Relaxed structures from a DFT study of SiI adsorbed on Ru/Si-terminated CsCl-type RuSi(110)

They can include metastable forms and reference structures, such as a clean host or a free molecule. Learned potentials proposed many of the starting structures, and made any amorphous part.

A slab (IRu32Si33), relaxed in rev-vdW-DF2 with the first 32 atoms held:
66
Lattice="10.1525 0 0 -3.3842 9.5719 0 0 0 22.5" pbc="T T F"
Ru 0.846 1.196 6
Si 3.384 1.196 6
Ru 5.922 1.196 6
Si 8.46 1.196 6
Si 0 3.59 6
Ru 2.538 3.59 6
Si 5.076 3.59 6
Ru 7.614 3.59 6
Ru -0.846 5.982 6
Si 1.692 5.982 6
Ru 4.23 5.982 6
Si 6.768 5.982 6
Si -1.692 8.375 6
Ru 0.846 8.375 6
Si 3.384 8.375 6
Ru 5.922 8.375 6
Si 0 0 8.072
Ru 2.538 0 8.072
Si 5.076 0 8.072
Ru 7.614 0 8.072
Ru -0.846 2.393 8.072
Si 1.692 2.393 8.072
Ru 4.23 2.393 8.072
Si 6.768 2.393 8.072
Si -1.692 4.786 8.072
Ru 0.846 4.786 8.072
Si 3.384 4.786 8.072
Ru 5.922 4.786 8.072
Ru -2.538 7.179 8.072
Si 0 7.179 8.072
Ru 2.538 7.179 8.072
Si 5.076 7.179 8.072
Ru 0.846 1.196 10.087
Si 3.357 1.157 10.143
Ru 5.9 1.211 10.122
Ru 2.56 3.573 10.122
Ru 7.593 3.606 10.122
Ru -0.846 5.983 10.088
Ru 4.253 5.968 10.122
Si 6.796 6.021 10.143
Ru 0.846 8.375 10.088
Ru 5.923 8.376 10.088
Si 8.47 1.19 10.177
Si 0 3.59 10.183
Si 5.076 3.589 10.207
Si 1.683 5.989 10.177
Si -1.692 8.375 10.18
Si 3.384 8.376 10.183
Ru 2.537 0 12.121
Ru -0.825 2.385 12.125
Ru 0.825 4.795 12.125
Ru -2.539 7.179 12.121
Ru 2.524 7.197 12.125
Ru 4.245 9.555 12.125
Si 6.843 2.341 12.214
Ru 4.233 2.396 12.206
Si 3.309 4.839 12.214
Ru 5.92 4.781 12.204
Si 0.002 0 12.283
Si 5.081 0.006 12.295
Si 1.697 2.399 12.293
Si 8.456 4.781 12.294
Si -0.001 7.18 12.283
Si 5.073 7.173 12.293
Si 5.067 3.598 13.992
I 5.041 3.623 16.442

A slab (IRu32Si33), relaxed in rev-vdW-DF2 with the first 32 atoms held:
66
Lattice="10.1525 0 0 -3.3842 9.5719 0 0 0 22.5" pbc="T T F"
Ru 0.846 1.196 6
Si 3.384 1.196 6
Ru 5.922 1.196 6
Si 8.46 1.196 6
Si 0 3.59 6
Ru 2.538 3.59 6
Si 5.076 3.59 6
Ru 7.614 3.59 6
Ru -0.846 5.982 6
Si 1.692 5.982 6
Ru 4.23 5.982 6
Si 6.768 5.982 6
Si -1.692 8.375 6
Ru 0.846 8.375 6
Si 3.384 8.375 6
Ru 5.922 8.375 6
Si 0 0 8.072
Ru 2.538 0 8.072
Si 5.076 0 8.072
Ru 7.614 0 8.072
Ru -0.846 2.393 8.072
Si 1.692 2.393 8.072
Ru 4.23 2.393 8.072
Si 6.768 2.393 8.072
Si -1.692 4.786 8.072
Ru 0.846 4.786 8.072
Si 3.384 4.786 8.072
Ru 5.922 4.786 8.072
Ru -2.538 7.179 8.072
Si 0 7.179 8.072
Ru 2.538 7.179 8.072
Si 5.076 7.179 8.072
Ru 0.847 1.196 10.088
Ru 5.923 1.196 10.088
Ru 2.539 3.589 10.088
Si 5.049 3.551 10.143
Ru 7.591 3.605 10.123
Ru -0.868 5.999 10.123
Ru 4.251 5.966 10.121
Si -1.665 8.415 10.143
Ru 0.846 8.375 10.088
Ru 5.944 8.362 10.121
Si 3.385 1.196 10.18
Si 8.461 1.196 10.182
Si 0.01 3.583 10.177
Si 1.692 5.982 10.182
Si 6.767 5.983 10.207
Si 3.375 8.382 10.177
Ru 2.539 -0.001 12.121
Ru 7.601 0.017 12.126
Ru -0.831 2.374 12.125
Ru 4.231 2.392 12.121
Ru 0.869 4.778 12.125
Ru 2.518 7.186 12.126
Si -1.615 4.731 12.214
Ru 5.922 4.792 12.205
Si 5.004 7.23 12.214
Ru 7.608 7.177 12.206
Si 5.076 0 12.283
Si 1.694 2.392 12.283
Si 6.772 2.399 12.292
Si 3.389 4.791 12.295
Si -0.004 7.173 12.292
Si 6.765 9.565 12.295
Si 6.801 5.959 13.992
I 6.879 5.903 16.44

A slab (IRu32Si33), relaxed in rev-vdW-DF2 with the first 32 atoms held:
66
Lattice="10.1525 0 0 -3.3842 9.5719 0 0 0 22.5" pbc="T T F"
Ru 0.846 1.196 6
Si 3.384 1.196 6
Ru 5.922 1.196 6
Si 8.46 1.196 6
Si 0 3.59 6
Ru 2.538 3.59 6
Si 5.076 3.59 6
Ru 7.614 3.59 6
Ru -0.846 5.982 6
Si 1.692 5.982 6
Ru 4.23 5.982 6
Si 6.768 5.982 6
Si -1.692 8.375 6
Ru 0.846 8.375 6
Si 3.384 8.375 6
Ru 5.922 8.375 6
Si 0 0 8.072
Ru 2.538 0 8.072
Si 5.076 0 8.072
Ru 7.614 0 8.072
Ru -0.846 2.393 8.072
Si 1.692 2.393 8.072
Ru 4.23 2.393 8.072
Si 6.768 2.393 8.072
Si -1.692 4.786 8.072
Ru 0.846 4.786 8.072
Si 3.384 4.786 8.072
Ru 5.922 4.786 8.072
Ru -2.538 7.179 8.072
Si 0 7.179 8.072
Ru 2.538 7.179 8.072
Si 5.076 7.179 8.072
Ru 0.875 1.175 10.126
Ru 2.53 3.586 10.089
Si 5.096 3.629 10.13
Ru 7.617 3.579 10.084
Ru -0.848 5.985 10.088
Ru 4.241 5.979 10.075
Ru 0.815 8.399 10.137
Ru 5.931 8.375 10.088
Si 3.38 1.217 10.227
Ru 5.878 1.212 10.158
Si 8.457 1.199 10.182
Si -0.008 3.592 10.182
Si 1.694 5.969 10.17
Si 6.776 5.986 10.179
Si -1.692 8.372 10.181
Si 3.405 8.367 10.169
Ru 9.3 2.392 12.125
Ru 0.826 4.797 12.13
Ru 5.932 4.769 12.111
Ru 2.572 7.114 12.102
Ru -2.529 7.181 12.123
Ru 4.261 9.547 12.123
Si 10.134 0.008 12.226
Si 1.663 2.445 12.239
Ru 4.183 2.493 12.19
Si 0.018 7.155 12.222
Si 1.789 9.418 12.237
Ru 2.541 0.011 12.255
Si 6.774 2.374 12.267
Si 3.369 4.783 12.33
Si 8.452 4.773 12.275
Si 5.087 7.156 12.255
Si 4.301 1.111 14.107
I -1.302 9.353 14.966

A slab (IRu32Si33), relaxed in rev-vdW-DF2 with the first 32 atoms held:
66
Lattice="10.1525 0 0 -3.3842 9.5719 0 0 0 22.5" pbc="T T F"
Ru 0.846 1.196 6
Si 3.384 1.196 6
Ru 5.922 1.196 6
Si 8.46 1.196 6
Si 0 3.59 6
Ru 2.538 3.59 6
Si 5.076 3.59 6
Ru 7.614 3.59 6
Ru -0.846 5.982 6
Si 1.692 5.982 6
Ru 4.23 5.982 6
Si 6.768 5.982 6
Si -1.692 8.375 6
Ru 0.846 8.375 6
Si 3.384 8.375 6
Ru 5.922 8.375 6
Si 0 0 8.072
Ru 2.538 0 8.072
Si 5.076 0 8.072
Ru 7.614 0 8.072
Ru -0.846 2.393 8.072
Si 1.692 2.393 8.072
Ru 4.23 2.393 8.072
Si 6.768 2.393 8.072
Si -1.692 4.786 8.072
Ru 0.846 4.786 8.072
Si 3.384 4.786 8.072
Ru 5.922 4.786 8.072
Ru -2.538 7.179 8.072
Si 0 7.179 8.072
Ru 2.538 7.179 8.072
Si 5.076 7.179 8.072
Ru 0.865 1.181 10.119
Ru 5.899 1.214 10.125
Ru 2.559 3.576 10.119
Si 5.103 3.629 10.144
Ru 7.615 3.589 10.088
Ru -0.846 5.982 10.088
Ru 4.232 5.982 10.087
Si -1.72 8.337 10.143
Ru 0.822 8.391 10.125
Ru 5.923 8.374 10.087
Si 3.382 1.198 10.207
Si 8.461 1.196 10.182
Si -0.009 3.596 10.178
Si 1.692 5.982 10.182
Si 6.769 5.982 10.18
Si 3.395 8.368 10.177
Ru 9.287 2.4 12.126
Ru 0.833 4.802 12.126
Ru 5.924 4.785 12.121
Ru -2.537 7.177 12.121
Ru 2.554 7.159 12.124
Ru 4.254 9.564 12.124
Ru 2.534 0.008 12.206
Si 1.621 2.443 12.214
Ru 4.221 2.394 12.205
Si 1.772 9.515 12.213
Si 0.006 0.005 12.297
Si 6.764 2.387 12.291
Si -1.692 4.786 12.284
Si 3.381 4.779 12.297
Si 0.004 7.185 12.291
Si 5.079 7.177 12.283
Si 3.447 1.152 13.991
I 3.598 1.047 16.434

A slab (IRu32Si33), relaxed in rev-vdW-DF2 with the first 32 atoms held:
66
Lattice="10.1525 0 0 -3.3842 9.5719 0 0 0 22.5" pbc="T T F"
Ru 0.846 1.196 6
Si 3.384 1.196 6
Ru 5.922 1.196 6
Si 8.46 1.196 6
Si 0 3.59 6
Ru 2.538 3.59 6
Si 5.076 3.59 6
Ru 7.614 3.59 6
Ru -0.846 5.982 6
Si 1.692 5.982 6
Ru 4.23 5.982 6
Si 6.768 5.982 6
Si -1.692 8.375 6
Ru 0.846 8.375 6
Si 3.384 8.375 6
Ru 5.922 8.375 6
Si 0 0 8.072
Ru 2.538 0 8.072
Si 5.076 0 8.072
Ru 7.614 0 8.072
Ru -0.846 2.393 8.072
Si 1.692 2.393 8.072
Ru 4.23 2.393 8.072
Si 6.768 2.393 8.072
Si -1.692 4.786 8.072
Ru 0.846 4.786 8.072
Si 3.384 4.786 8.072
Ru 5.922 4.786 8.072
Ru -2.538 7.179 8.072
Si 0 7.179 8.072
Ru 2.538 7.179 8.072
Si 5.076 7.179 8.072
Ru 0.854 1.197 10.087
Ru 5.892 1.22 10.137
Ru 2.567 3.568 10.126
Ru -0.844 5.974 10.084
Ru 4.222 5.98 10.089
Si 6.788 6.022 10.13
Ru 0.844 8.379 10.088
Ru 5.933 8.372 10.075
Si 3.384 1.192 10.181
Si 8.48 1.188 10.168
Si -0.004 3.593 10.182
Si 5.072 3.609 10.226
Ru 7.571 3.605 10.156
Si 1.685 5.985 10.182
Si -1.685 8.379 10.179
Si 3.386 8.362 10.171
Ru 2.544 0.003 12.122
Ru -0.818 2.369 12.123
Ru 0.841 4.785 12.125
Ru -2.53 7.161 12.111
Ru 2.517 7.191 12.13
Ru 4.265 9.509 12.103
Si 6.864 2.243 12.238
Si 1.673 2.401 12.223
Si 3.357 4.838 12.24
Ru 5.876 4.882 12.189
Si 1.71 9.549 12.223
Ru 4.238 2.399 12.255
Si -1.685 4.767 12.27
Si -0.009 7.167 12.276
Si 5.06 7.175 12.329
Si -3.375 9.549 12.256
Si 5.991 3.51 14.114
I 3.756 2.195 14.965
